Relaxed structures: Fm-3m ZrC(100) on P213 RhSi(100)

2 cells of ZrC(100) on 1 of RhSi(100), with [010] along [010]; the film is strained by −0.6% and −0.6% in the plane and +0.4% along its normal. The learned potential PET-MAD placed the film on the substrate, for up to three pairs of terminations. DFT then relaxed up to 6 Å on each side of the interface, with the rest of the substrate held and the rest of the film rigid, and the same atoms of each slab alone.

The interface (10 C, 10 Rh, 10 Si and 10 Zr atoms), relaxed in r2SCAN+rVV10:
40
Lattice="4.6776 0 0 0 4.6776 0 0 0 34.56" pbc="T T F"
Si 4.167 1.924 6.532
Rh 1.879 2.722 6.551
Si 1.928 0.41 7.198
Rh 4.241 4.27 7.331
Si 2.773 2.77 8.747
Rh 0.424 1.891 8.802
Rh 2.772 0.45 9.64
Si 0.431 4.249 9.605
Si 4.239 1.909 11.087
Rh 1.894 2.797 11.073
Si 1.912 0.424 11.946
Rh 4.217 4.219 11.959
Rh 0.456 1.844 13.37
Si 2.783 2.771 13.426
Rh 2.819 0.467 14.331
Si 0.409 4.237 14.278
Rh 1.828 2.853 15.647
Si 4.271 1.851 15.776
Si 1.845 0.679 16.698
Rh 4.161 4.137 16.661
C 1.848 1.222 18.625
Zr 1.843 3.537 18.711
C 4.186 3.591 18.738
Zr 4.186 1.272 18.75
Zr 1.851 1.211 21.038
C 4.189 1.223 21.007
C 1.85 3.553 21.009
Zr 4.191 3.571 21.018
C 1.852 1.22 23.376
Zr 4.191 1.22 23.376
Zr 1.852 3.559 23.376
C 4.191 3.559 23.376
Zr 1.851 1.221 25.701
C 4.189 1.219 25.739
C 1.85 3.558 25.739
Zr 4.189 3.56 25.701
Zr 4.188 1.219 28
Zr 1.849 3.558 28
C 1.853 1.218 28.076
C 4.191 3.557 28.076

The strained slab of Fm-3m ZrC(100) alone (10 C and 10 Zr atoms), relaxed in r2SCAN+rVV10:
20
Lattice="4.6776 0 0 0 4.6776 0 0 0 23.04" pbc="T T F"
C 1.883 1.183 6.832
C 4.222 3.521 6.832
Zr 4.221 1.183 6.891
Zr 1.882 3.522 6.891
C 4.221 1.183 9.143
C 1.882 3.522 9.143
Zr 1.882 1.183 9.181
Zr 4.221 3.522 9.181
C 1.882 1.183 11.521
Zr 4.221 1.183 11.521
Zr 1.882 3.522 11.521
C 4.221 3.522 11.521
Zr 1.88 1.184 13.846
Zr 4.219 3.523 13.846
C 4.219 1.183 13.884
C 1.88 3.522 13.884
Zr 4.218 1.183 16.144
Zr 1.879 3.522 16.144
C 1.882 1.182 16.221
C 4.221 3.521 16.221
